Relaxed structures: Cmcm Al2TiO5(010) on R3m GeTe(11-20)

3 cells of Al2TiO5(010) on 4 of GeTe(11-20), with [10-1] along [4-40-1]; the film is strained by +0.1% and −0.2% in the plane and +0.1% along its normal. The learned potential PET-MAD placed the film on the substrate, for up to three pairs of terminations. DFT then relaxed up to 6 Å on each side of the interface, with the rest of the substrate held and the rest of the film rigid, and the same atoms of each slab alone.

The interface (48 Al, 44 Ge, 120 O, 44 Te and 24 Ti atoms), relaxed in r2SCAN+rVV10:
280
Lattice="-8.358 6.0019 0 -8.92 -6.0019 0 0 0 56" pbc="T T F"
Te -9.135 -3.241 7.504
Te -13.173 2.761 7.504
Te -8.854 2.761 7.504
Te -4.534 2.761 7.504
Ge -13.258 0.068 7.773
Ge -8.939 0.068 7.773
Ge -4.619 0.068 7.773
Ge -0.3 0.068 7.773
Ge -11.16 -3.065 9.384
Ge -6.84 -3.065 9.384
Ge -10.879 2.937 9.384
Ge -6.559 2.937 9.384
Te -15.475 -0.219 9.577
Te -11.156 -0.219 9.577
Te -6.836 -0.219 9.577
Te -2.517 -0.219 9.577
Ge -9.007 -5.924 11.85
Te -9.098 -3.207 11.771
Te -4.778 -3.207 11.771
Ge -13.045 0.078 11.85
Ge -8.726 0.078 11.85
Ge -4.406 0.078 11.85
Te -8.817 2.794 11.771
Te -4.497 2.795 11.771
Ge -10.958 -3.014 13.834
Ge -6.638 -3.014 13.834
Te -15.426 -0.207 13.834
Te -11.106 -0.207 13.834
Te -6.787 -0.207 13.834
Te -2.467 -0.207 13.834
Ge -10.677 2.988 13.834
Ge -6.358 2.988 13.834
Te -9.087 -3.208 15.922
Te -4.768 -3.208 15.922
Ge -12.977 -0.013 15.922
Ge -8.658 -0.013 15.922
Ge -4.338 -0.013 15.922
Ge -0.019 -0.013 15.922
Te -8.806 2.794 15.922
Te -4.487 2.794 15.922
Ge -10.958 -3.014 18.011
Ge -6.638 -3.014 18.011
Te -15.426 -0.207 18.011
Te -11.106 -0.207 18.011
Te -6.787 -0.207 18.011
Te -2.467 -0.207 18.011
Ge -10.677 2.988 18.011
Ge -6.358 2.988 18.011
Te -9.087 -3.208 20.099
Te -4.768 -3.208 20.099
Ge -12.977 -0.013 20.099
Ge -8.658 -0.013 20.099
Ge -4.338 -0.013 20.099
Ge -0.019 -0.013 20.099
Te -8.806 2.794 20.099
Te -4.487 2.794 20.099
Ge -10.958 -3.014 22.187
Ge -6.638 -3.014 22.187
Te -15.426 -0.207 22.187
Te -11.106 -0.207 22.187
Te -6.787 -0.207 22.187
Te -2.467 -0.207 22.187
Ge -10.677 2.988 22.187
Ge -6.358 2.988 22.187
Ge -8.723 0.083 24.149
Te -8.748 2.8 24.149
Ge -13.043 0.02 24.205
Ge -4.398 0.104 24.166
Te -13.132 2.774 24.239
Te -4.446 2.819 24.184
Ge -8.98 -5.916 24.289
Te -9.184 -3.199 24.368
Ge -6.585 -3.086 26.401
Te -6.798 -0.183 26.437
Te -2.639 -0.157 26.378
Ge -10.84 3.006 26.392
Te -15.546 -0.11 26.5
Ge -6.59 3.063 26.476
Te -11.012 -0.195 26.616
Ge -11.212 -3.037 26.68
Te -12.944 2.821 28.229
Te -8.77 2.94 28.165
Ge -4.632 0.077 28.251
Ge -8.766 0.271 28.317
Ge -13.182 0.111 28.413
Te -4.704 2.742 28.544
Ge -0.368 0.138 28.562
Te -9.488 -3.171 28.819
O -8.902 -5.751 30.562
O -2.912 -1.651 30.595
O -12.688 -0.008 30.587
O -9.878 1.925 30.649
O -6.809 4.041 30.615
O -6.027 -3.785 30.699
Al -9.75 -4.433 31.51
Al -5.948 2.753 31.521
Al -3.783 -0.464 31.597
Al -8.947 0.755 31.608
Al -6.762 -2.492 31.693
Al -11.895 -1.245 31.651
Ti -10.561 3.162 31.697
O -2.441 0.757 31.82
Ti -13.522 1.139 31.781
O -7.318 1.553 31.807
Ti -7.548 5.105 31.781
O -8.359 -3.317 31.946
O -13.283 -2.396 31.908
O -5.389 -1.315 31.86
O -10.284 -0.446 31.881
O -7.831 -0.886 32.341
O -4.871 1.134 32.31
O -10.842 -2.826 32.361
O -14.995 0.12 32.64
O -12.039 2.167 32.624
O -9.05 4.123 32.618
O -9.157 -5.368 33.092
Ti -9.339 -1.863 33.145
O -3.189 -1.33 33.143
Ti -6.355 0.149 33.118
Ti -3.388 2.137 33.122
O -6.565 3.624 33.122
O -6.155 -3.374 33.208
O -12.499 -0.342 33.155
O -9.509 1.62 33.165
Al -7.686 -4.363 33.56
Al -4.659 -2.354 33.565
Al -13.988 -1.384 33.556
Al -1.696 -0.356 33.555
Al -11.005 0.654 33.567
Al -8.051 2.644 33.558
O -8.63 -2.936 34.442
O -13.035 -2.8 34.428
O -5.634 -0.925 34.414
O -10.055 -0.784 34.429
O -2.658 1.071 34.411
O -7.075 1.218 34.407
O -7.382 -4.82 35.283
O -4.363 -2.784 35.289
O -14.288 -0.923 35.282
O -1.4 -0.795 35.281
O -11.312 1.085 35.286
O -8.334 3.083 35.285
Al -8.29 -3.412 36.168
Al -13.351 -2.307 36.168
Al -5.317 -1.411 36.168
Al -10.377 -0.306 36.168
Al -2.344 0.589 36.168
Al -7.404 1.694 36.168
O -9.832 -4.329 36.608
O -6.859 -2.329 36.608
O -11.808 -1.391 36.61
O -3.886 -0.328 36.608
Ti -14.999 0.142 36.584
O -8.835 0.61 36.61
Ti -12.026 2.142 36.584
O -5.862 2.61 36.61
Ti -9.052 4.143 36.584
O -9.334 -1.859 37.049
O -6.36 0.141 37.049
O -3.387 2.142 37.049
O -13.513 1.143 37.336
O -10.54 3.144 37.336
O -7.567 5.145 37.336
O -7.631 -4.391 37.778
Ti -10.82 -2.861 37.801
O -4.657 -2.391 37.778
O -14.012 -1.327 37.778
Ti -7.847 -0.86 37.801
O -1.684 -0.39 37.778
O -11.038 0.674 37.778
Ti -4.874 1.141 37.801
O -8.065 2.674 37.778
Al -9.172 -5.309 38.218
Al -6.199 -3.308 38.218
Al -3.225 -1.308 38.218
Al -12.467 -0.411 38.218
Al -9.494 1.589 38.218
Al -6.521 3.59 38.218
O -10.12 -3.936 39.112
O -7.147 -1.935 39.112
O -11.517 -1.783 39.113
O -4.173 0.066 39.112
O -8.543 0.218 39.113
O -5.57 2.219 39.113
O -8.828 -5.785 39.944
O -5.855 -3.784 39.944
O -2.881 -1.784 39.944
O -12.814 0.065 39.943
O -9.841 2.065 39.943
O -6.867 4.066 39.943
Al -9.777 -4.412 40.837
Al -6.804 -2.412 40.837
Al -11.864 -1.307 40.838
Al -3.83 -0.411 40.837
Al -8.891 0.694 40.838
Al -5.917 2.694 40.838
O -8.346 -3.329 41.277
O -13.295 -2.391 41.28
O -5.372 -1.328 41.277
O -10.322 -0.391 41.28
O -2.399 0.672 41.277
Ti -13.512 1.142 41.254
O -7.348 1.61 41.28
Ti -10.539 3.143 41.254
Ti -7.566 5.143 41.254
O -10.82 -2.86 41.719
O -7.847 -0.859 41.719
O -4.873 1.141 41.719
O -15 0.143 42.006
O -12.027 2.144 42.006
O -9.053 4.144 42.006
O -9.117 -5.392 42.448
O -6.144 -3.391 42.448
O -3.171 -1.39 42.448
O -12.525 -0.327 42.447
O -9.552 1.674 42.447
O -6.578 3.675 42.447
Ti -9.334 -1.86 42.471
Ti -6.36 0.14 42.471
Ti -3.387 2.141 42.471
Al -7.685 -4.309 42.887
Al -4.712 -2.308 42.887
Al -13.954 -1.412 42.888
Al -1.739 -0.307 42.887
Al -10.981 0.589 42.888
Al -8.007 2.59 42.888
O -8.623 -2.917 43.76
O -13.017 -2.806 43.762
O -5.65 -0.916 43.76
O -10.044 -0.805 43.762
O -2.677 1.085 43.76
O -7.07 1.196 43.762
O -7.369 -4.784 44.635
O -4.396 -2.783 44.635
O -14.274 -0.94 44.636
O -1.422 -0.782 44.635
O -11.3 1.061 44.636
O -8.327 3.061 44.636
Al -8.352 -3.323 45.495
Al -13.293 -2.4 45.496
Al -5.378 -1.323 45.495
Al -10.319 -0.399 45.496
Al -2.405 0.678 45.495
Al -7.346 1.601 45.496
O -9.82 -4.351 45.868
O -6.846 -2.35 45.868
O -11.825 -1.372 45.872
O -3.873 -0.349 45.868
Ti -15.001 0.14 45.907
O -8.851 0.629 45.872
Ti -12.028 2.141 45.907
O -5.878 2.629 45.872
Ti -9.054 4.142 45.907
O -9.334 -1.861 46.492
O -6.361 0.14 46.492
O -3.388 2.141 46.492
O -13.516 1.144 46.725
O -10.543 3.145 46.725
O -7.57 5.145 46.725
O -7.601 -4.437 47.184
O -4.628 -2.436 47.184
O -14.046 -1.279 47.187
O -1.654 -0.436 47.184
O -11.073 0.722 47.187
O -8.1 2.722 47.187
Al -9.232 -5.223 47.376
Al -6.258 -3.222 47.376
Ti -10.823 -2.862 47.431
Al -3.285 -1.222 47.376
Ti -7.849 -0.861 47.431
Al -12.41 -0.501 47.379
Ti -4.876 1.14 47.431
Al -9.437 1.5 47.379
Al -6.464 3.5 47.379
O -10.015 -4.054 48.452
O -7.042 -2.054 48.452
O -11.627 -1.669 48.455
O -4.069 -0.053 48.452
O -8.653 0.332 48.455
O -5.68 2.333 48.455

The strained slab of Cmcm Al2TiO5(010) alone (48 Al, 120 O and 24 Ti atoms), relaxed in r2SCAN+rVV10:
192
Lattice="-8.358 6.0019 0 -8.92 -6.0019 0 0 0 32" pbc="T T F"
O -8.932 -5.67 7.063
O -5.959 -3.669 7.063
O -2.986 -1.668 7.063
O -12.714 -0.05 7.064
O -9.741 1.95 7.064
O -6.768 3.951 7.064
Al -9.718 -4.502 8.137
Al -6.745 -2.501 8.138
Al -11.928 -1.217 8.14
Al -3.772 -0.5 8.138
Al -8.955 0.784 8.139
Ti -13.516 1.142 8.09
Al -5.982 2.784 8.14
Ti -10.543 3.143 8.09
Ti -7.569 5.143 8.09
O -8.38 -3.281 8.342
O -13.268 -2.436 8.345
O -5.406 -1.281 8.342
O -10.295 -0.435 8.344
O -2.433 0.72 8.341
O -7.322 1.565 8.344
O -10.824 -2.858 8.804
O -7.85 -0.858 8.804
O -4.878 1.143 8.803
O -15.002 0.142 9.038
O -12.029 2.143 9.038
O -9.056 4.143 9.038
O -9.136 -5.368 9.646
O -6.163 -3.367 9.646
Ti -9.337 -1.859 9.61
O -3.189 -1.366 9.646
O -12.511 -0.351 9.648
Ti -6.363 0.142 9.61
O -9.538 1.65 9.648
Ti -3.39 2.142 9.61
O -6.565 3.65 9.648
Al -7.631 -4.394 10.029
Al -4.658 -2.393 10.028
Al -14.015 -1.326 10.029
Al -1.684 -0.393 10.029
Al -11.042 0.675 10.029
Al -8.069 2.676 10.029
O -8.611 -2.938 10.891
O -13.034 -2.782 10.893
O -5.638 -0.937 10.892
O -10.061 -0.781 10.893
O -2.665 1.064 10.891
O -7.088 1.219 10.893
O -7.355 -4.804 11.759
O -4.382 -2.803 11.759
O -14.29 -0.915 11.76
O -1.408 -0.802 11.759
O -11.317 1.086 11.76
O -8.344 3.086 11.76
Al -8.292 -3.411 12.64
Al -13.353 -2.307 12.64
Al -5.319 -1.411 12.64
Al -10.379 -0.306 12.64
Al -2.346 0.59 12.64
Al -7.406 1.695 12.64
O -9.834 -4.329 13.08
O -6.861 -2.328 13.08
O -11.81 -1.39 13.082
O -3.888 -0.328 13.08
Ti -15.001 0.142 13.056
O -8.837 0.61 13.082
Ti -12.028 2.143 13.056
O -5.864 2.611 13.082
Ti -9.054 4.143 13.056
O -9.335 -1.859 13.521
O -6.362 0.142 13.521
O -3.389 2.142 13.521
O -13.515 1.144 13.809
O -10.542 3.144 13.809
O -7.569 5.145 13.809
O -7.633 -4.391 14.251
Ti -10.822 -2.86 14.274
O -4.659 -2.39 14.251
O -14.013 -1.327 14.25
Ti -7.849 -0.86 14.274
O -1.686 -0.389 14.251
O -11.04 0.674 14.25
Ti -4.876 1.141 14.274
O -8.067 2.675 14.25
Al -9.174 -5.309 14.69
Al -6.201 -3.308 14.69
Al -3.227 -1.307 14.69
Al -12.469 -0.411 14.691
Al -9.496 1.59 14.691
Al -6.522 3.591 14.691
O -10.122 -3.935 15.584
O -7.149 -1.935 15.584
O -11.519 -1.782 15.585
O -4.175 0.066 15.584
O -8.545 0.219 15.585
O -5.572 2.219 15.585
O -8.83 -5.784 16.416
O -5.857 -3.784 16.416
O -2.883 -1.783 16.416
O -12.816 0.065 16.416
O -9.842 2.066 16.416
O -6.869 4.067 16.416
Al -9.779 -4.412 17.31
Al -6.806 -2.411 17.31
Al -11.866 -1.306 17.31
Al -3.832 -0.41 17.31
Al -8.893 0.694 17.31
Al -5.919 2.695 17.31
O -8.348 -3.328 17.75
O -5.374 -1.328 17.75
O -2.401 0.673 17.75
Ti -13.514 1.142 17.726
Ti -10.541 3.143 17.726
Ti -7.568 5.144 17.726
O -13.297 -2.391 17.752
O -10.324 -0.39 17.752
O -7.35 1.611 17.752
O -10.822 -2.859 18.191
O -7.849 -0.859 18.191
O -4.875 1.142 18.191
O -15.002 0.144 18.479
O -12.029 2.144 18.479
O -9.055 4.145 18.479
O -9.119 -5.391 18.921
O -6.146 -3.39 18.921
Ti -9.336 -1.86 18.944
O -3.173 -1.39 18.921
O -12.527 -0.326 18.92
Ti -6.362 0.141 18.944
O -9.553 1.674 18.92
Ti -3.389 2.141 18.944
O -6.58 3.675 18.92
Al -7.687 -4.308 19.36
Al -4.714 -2.308 19.36
Al -13.956 -1.411 19.36
Al -1.741 -0.307 19.36
Al -10.982 0.59 19.36
Al -8.009 2.59 19.36
O -8.625 -2.916 20.233
O -13.019 -2.805 20.234
O -5.652 -0.916 20.233
O -10.046 -0.805 20.234
O -2.679 1.085 20.233
O -7.072 1.196 20.234
O -7.371 -4.783 21.107
O -4.398 -2.783 21.107
O -14.276 -0.94 21.109
O -1.424 -0.782 21.107
O -11.302 1.061 21.109
O -8.329 3.062 21.109
Al -8.354 -3.323 21.968
Al -13.294 -2.399 21.968
Al -5.38 -1.322 21.968
Al -10.321 -0.399 21.968
Al -2.407 0.679 21.968
Al -7.348 1.602 21.968
O -9.822 -4.35 22.34
O -6.848 -2.349 22.34
O -11.826 -1.371 22.345
O -3.875 -0.349 22.34
O -8.853 0.629 22.345
O -5.88 2.63 22.345
Ti -15.003 0.141 22.38
Ti -12.029 2.142 22.38
Ti -9.056 4.142 22.38
O -9.336 -1.86 22.965
O -6.363 0.14 22.965
O -3.39 2.141 22.965
O -13.518 1.145 23.198
O -10.545 3.145 23.198
O -7.572 5.146 23.198
O -7.603 -4.437 23.656
O -4.63 -2.436 23.656
O -14.048 -1.278 23.66
O -1.656 -0.435 23.656
O -11.075 0.722 23.66
O -8.102 2.723 23.66
Al -9.233 -5.223 23.848
Al -6.26 -3.222 23.848
Al -3.287 -1.221 23.848
Ti -10.825 -2.861 23.904
Ti -7.851 -0.86 23.904
Al -12.412 -0.5 23.852
Ti -4.878 1.14 23.904
Al -9.439 1.5 23.852
Al -6.465 3.501 23.852
O -10.017 -4.054 24.924
O -7.044 -2.053 24.924
O -11.629 -1.668 24.927
O -4.071 -0.053 24.924
O -8.655 0.332 24.927
O -5.682 2.333 24.927
